Relaxed structures from a DFT study of W on Ru's site in Ru (P63/mmc)

They can include metastable forms and reference structures, such as a clean host or a free molecule. Learned potentials proposed many of the starting structures, and made any amorphous part.

A periodic cell (Ru95W), relaxed in PBEsol:
96
Lattice="10.764 0 0 -5.382 9.3219 0 0 0 12.7418" pbc="T T T"
W 0.004 1.555 1.056
Ru 2.71 1.56 1.057
Ru 5.386 1.552 1.057
Ru 8.061 1.56 1.057
Ru -1.354 3.897 1.057
Ru 1.361 3.897 1.057
Ru 4.039 3.885 1.057
Ru 6.732 3.885 1.057
Ru -2.685 6.217 1.057
Ru 0.004 6.217 1.057
Ru 2.692 6.217 1.057
Ru 5.386 6.217 1.057
Ru -4.029 8.53 1.057
Ru -1.341 8.546 1.057
Ru 1.348 8.546 1.057
Ru 4.036 8.53 1.057
Ru 1.356 0.774 3.186
Ru 4.04 0.779 3.184
Ru 6.731 0.779 3.183
Ru 9.415 0.774 3.186
Ru 0.003 3.117 3.186
Ru 2.695 3.109 3.181
Ru 5.386 3.108 3.179
Ru 8.077 3.109 3.181
Ru -1.342 5.439 3.183
Ru 1.35 5.439 3.183
Ru 4.04 5.439 3.179
Ru 6.731 5.439 3.179
Ru -2.688 7.769 3.183
Ru 0.004 7.77 3.181
Ru 2.695 7.769 3.183
Ru 5.386 7.769 3.181
Ru 0.004 1.555 5.298
Ru 2.697 1.559 5.311
Ru 5.386 1.555 5.306
Ru 8.074 1.559 5.311
Ru -1.347 3.885 5.311
Ru 1.354 3.885 5.31
Ru 4.041 3.886 5.303
Ru 6.73 3.886 5.303
Ru -2.688 6.216 5.306
Ru 0.004 6.218 5.306
Ru 2.695 6.216 5.306
Ru 5.386 6.215 5.303
Ru -4.035 8.542 5.311
Ru -1.34 8.545 5.305
Ru 1.347 8.545 5.306
Ru 4.042 8.542 5.311
Ru 1.348 0.779 7.428
Ru 4.042 0.778 7.428
Ru 6.729 0.778 7.427
Ru 9.423 0.779 7.428
Ru 0.004 3.107 7.428
Ru 2.695 3.109 7.428
Ru 5.386 3.11 7.428
Ru 8.076 3.109 7.428
Ru -1.343 5.441 7.427
Ru 1.35 5.441 7.428
Ru 4.041 5.439 7.427
Ru 6.73 5.439 7.428
Ru -2.686 7.768 7.428
Ru 0.004 7.769 7.428
Ru 2.693 7.768 7.428
Ru 5.386 7.769 7.428
Ru 2.697 1.559 9.545
Ru 5.386 1.555 9.549
Ru 8.074 1.559 9.545
Ru -1.347 3.885 9.545
Ru 1.354 3.885 9.544
Ru -2.688 6.216 9.549
Ru 0.004 6.218 9.55
Ru 2.695 6.216 9.549
Ru -4.035 8.542 9.545
Ru -1.34 8.545 9.549
Ru 1.347 8.545 9.55
Ru 4.042 8.542 9.545
Ru 0.004 1.555 9.557
Ru 4.041 3.886 9.553
Ru 6.73 3.886 9.552
Ru 5.386 6.215 9.553
Ru 1.356 0.774 11.669
Ru 4.04 0.779 11.672
Ru 6.731 0.779 11.672
Ru 9.415 0.774 11.67
Ru 0.004 3.117 11.669
Ru 2.694 3.108 11.674
Ru 5.386 3.108 11.676
Ru 8.077 3.108 11.674
Ru -1.342 5.439 11.672
Ru 1.349 5.439 11.672
Ru 4.04 5.439 11.676
Ru 6.731 5.439 11.676
Ru -2.688 7.769 11.672
Ru 0.004 7.769 11.674
Ru 2.695 7.769 11.672
Ru 5.385 7.77 11.674
